Relaxed structures: Sb2Te3 on SnS

In the stack, the two sheets are strained by up to about 3% to share a cell.

The stack (S24Sb26Sn24Te39), relaxed in r2SCAN+rVV10:
113
Lattice="15.3173 0 0 7.3538 13.4365 0 0 0 27.7059" pbc="T T F"
Sn 12.615 0.673 7.021
Sn 6.847 1.779 6.999
Sn 16.394 2.911 7.005
Sn 10.625 4.022 7.027
Sn 4.847 5.137 7.008
Sn 14.405 6.272 7.028
Sn 8.641 7.385 7.01
Sn 18.176 8.507 7.027
Sn 12.423 9.636 7.005
Sn 6.649 10.755 7.005
Sn 16.194 11.867 7.018
Sn 10.434 12.993 6.981
S 7.374 4.367 7.314
S 9.36 1.007 7.388
S 3.588 2.135 7.385
S 13.134 3.246 7.417
S 16.913 5.492 7.408
S 11.15 6.601 7.385
S 5.379 7.724 7.354
S 14.92 8.845 7.441
S 9.155 9.961 7.399
S 18.699 11.083 7.428
S 12.933 12.207 7.418
S 22.475 13.325 7.431
S 12.045 9.426 9.549
S 10.054 12.783 9.519
S 12.242 0.454 9.575
S 6.48 1.569 9.556
S 16.021 2.693 9.552
S 10.259 3.812 9.587
S 4.501 4.916 9.571
S 14.027 6.053 9.579
S 8.295 7.172 9.566
S 17.821 8.279 9.588
S 6.293 10.533 9.556
S 15.818 11.649 9.574
Sn 9.715 1.225 9.95
Sn 3.96 2.322 9.94
Sn 7.717 4.577 9.87
Sn 11.504 6.846 9.935
Sn 5.775 7.948 9.893
Sn 9.534 10.212 9.939
Sn 0.192 0.118 9.973
Sn 13.5 3.472 9.97
Sn 17.306 5.689 9.954
Sn 15.311 9.068 9.991
Sn 19.099 11.311 9.971
Sn 13.306 12.423 9.976
Te 6.792 0.487 13.307
Te 10.9 1.535 13.323
Te 14.975 2.546 13.317
Te 3.762 3.608 13.33
Te 11.973 5.62 13.326
Te 16.039 6.7 13.315
Te 4.802 7.717 13.344
Te 8.942 8.719 13.316
Te 13.035 9.785 13.295
Te 17.126 10.815 13.302
Te 21.238 11.851 13.302
Te 10.02 12.884 13.301
Te 7.874 4.631 13.365
Sb 0.313 0.155 15.018
Sb 4.406 1.187 15.019
Sb 8.516 2.214 15.038
Sb 12.621 3.263 15.025
Sb 16.705 4.3 15.03
Sb 9.586 6.368 15.049
Sb 13.695 7.399 15.018
Sb 17.775 8.432 15.038
Sb 6.566 9.461 15.031
Sb 10.676 10.489 15.011
Sb 14.776 11.518 15.002
Sb 18.888 12.548 15.012
Sb 5.469 5.333 15.068
Te 13.259 0.842 17.029
Te 2.041 1.892 16.999
Te 6.142 2.92 17.01
Te 10.248 3.95 17.036
Te 14.345 4.999 17.021
Te 18.435 6.027 17.008
Te 7.232 7.066 17.013
Te 11.325 8.105 17.031
Te 15.408 9.134 17.022
Te 19.523 10.165 17.004
Te 8.305 11.192 17.012
Te 12.4 12.233 17.009
Te 16.509 13.258 17.019
Sb 6.793 0.523 19.001
Sb 10.887 1.562 18.994
Sb 14.982 2.592 19.006
Sb 3.771 3.625 19.01
Sb 7.88 4.657 19.007
Sb 11.968 5.691 19.001
Sb 16.062 6.729 19.005
Sb 4.857 7.769 19.021
Sb 8.959 8.799 19.001
Sb 13.055 9.823 18.993
Sb 17.155 10.871 19.01
Sb 21.256 11.907 18.998
Sb 10.045 12.924 19.003
Te 0.317 0.201 20.697
Te 4.417 1.238 20.697
Te 8.518 2.27 20.699
Te 12.626 3.303 20.699
Te 16.725 4.339 20.697
Te 5.504 5.37 20.698
Te 9.61 6.4 20.7
Te 13.713 7.441 20.7
Te 17.813 8.468 20.698
Te 6.59 9.494 20.7
Te 10.687 10.542 20.699
Te 14.793 11.575 20.698
Te 18.891 12.598 20.698
